Relaxed structures: CrMn2Ni

In CrMn2Ni, every Ni atom was replaced by Cu, Pd or Pt. Each began in the structure of CrMn2Ni, and the atoms and the lattice relaxed within its symmetry.

CrMn2Ni (Fm-3m), spin-polarized, relaxed in r2SCAN (VASP) (doubtful):
{"group": "Fm-3m", "cell": {"a": 5.889}, "sites": [["Cr", "4a", 0, 0, 0], ["Mn", "8c", 0.25, 0.25, 0.25], ["Ni", "4b", 0, 0, 0.5]]}

CrMn2Ni (Fm-3m), spin-polarized, relaxed in LDA (GPAW) (doubtful):
{"group": "Fm-3m", "cell": {"a": 5.556}, "sites": [["Cr", "4a", 0, 0, 0], ["Mn", "8c", 0.25, 0.25, 0.25], ["Ni", "4b", 0, 0, 0.5]]}

CrMn2Ni (Fm-3m), spin-polarized, relaxed in revTPSS (VASP) (doubtful):
{"group": "Fm-3m", "cell": {"a": 5.687}, "sites": [["Cr", "4a", 0, 0, 0], ["Mn", "8c", 0.25, 0.25, 0.25], ["Ni", "4b", 0, 0, 0.5]]}

CrMn2Ni (Fm-3m), spin-polarized, relaxed in MS-B86bl (VASP) (doubtful):
{"group": "Fm-3m", "cell": {"a": 5.887}, "sites": [["Cr", "4a", 0, 0, 0], ["Mn", "8c", 0.25, 0.25, 0.25], ["Ni", "4b", 0, 0, 0.5]]}

CrMn2Cu (Fm-3m), spin-polarized, relaxed in PBEsol (VASP) (doubtful):
{"group": "Fm-3m", "cell": {"a": 5.67}, "sites": [["Cr", "4a", 0, 0, 0], ["Cu", "4b", 0, 0, 0.5], ["Mn", "8c", 0.25, 0.25, 0.25]]}

CrMn2Cu (Fm-3m), spin-polarized, relaxed in MS-B86bl (VASP) (doubtful):
{"group": "Fm-3m", "cell": {"a": 5.983}, "sites": [["Cr", "4a", 0, 0, 0], ["Cu", "4b", 0, 0, 0.5], ["Mn", "8c", 0.25, 0.25, 0.25]]}

CrMn2Pd (Fm-3m), spin-polarized, relaxed in MS-B86bl (VASP):
{"group": "Fm-3m", "cell": {"a": 6.299}, "sites": [["Cr", "4a", 0, 0, 0], ["Mn", "8c", 0.25, 0.25, 0.25], ["Pd", "4b", 0, 0, 0.5]]}

CrMn2Pt (Fm-3m), spin-polarized, unstable to distortion according to a learned potential, relaxed in PBEsol (VASP) (doubtful):
{"group": "Fm-3m", "cell": {"a": 5.946}, "sites": [["Cr", "4a", 0, 0, 0], ["Mn", "8c", 0.25, 0.25, 0.25], ["Pt", "4b", 0, 0, 0.5]]}

CrMn2Pt (Fm-3m), spin-polarized, unstable to distortion according to a learned potential, relaxed in LDA (GPAW) (doubtful):
{"group": "Fm-3m", "cell": {"a": 5.827}, "sites": [["Cr", "4a", 0, 0, 0], ["Mn", "8c", 0.25, 0.25, 0.25], ["Pt", "4b", 0, 0, 0.5]]}

CrMn2Pt (Fm-3m), spin-polarized, unstable to distortion according to a learned potential, relaxed in MS-B86bl (VASP) (doubtful):
{"group": "Fm-3m", "cell": {"a": 6.137}, "sites": [["Cr", "4a", 0, 0, 0], ["Mn", "8c", 0.25, 0.25, 0.25], ["Pt", "4b", 0, 0, 0.5]]}

CrMn2Pd (Fm-3m), held on the lattice of CrMn2Ni, spin-polarized, relaxed in r2SCAN (VASP) (doubtful):
{"group": "Fm-3m", "cell": {"a": 5.889}, "sites": [["Cr", "4a", 0, 0, 0], ["Mn", "8c", 0.25, 0.25, 0.25], ["Pd", "4b", 0, 0, 0.5]]}

CrMn2Pd (Fm-3m), held on the lattice of CrMn2Ni, spin-polarized, relaxed in PBEsol (VASP) (doubtful):
{"group": "Fm-3m", "cell": {"a": 5.647}, "sites": [["Cr", "4a", 0, 0, 0], ["Mn", "8c", 0.25, 0.25, 0.25], ["Pd", "4b", 0, 0, 0.5]]}

CrMn2Pd (Fm-3m), held on the lattice of CrMn2Ni, spin-polarized, relaxed in MS-B86bl (VASP) (doubtful):
{"group": "Fm-3m", "cell": {"a": 5.886}, "sites": [["Cr", "4a", 0, 0, 0], ["Mn", "8c", 0.25, 0.25, 0.25], ["Pd", "4b", 0, 0, 0.5]]}
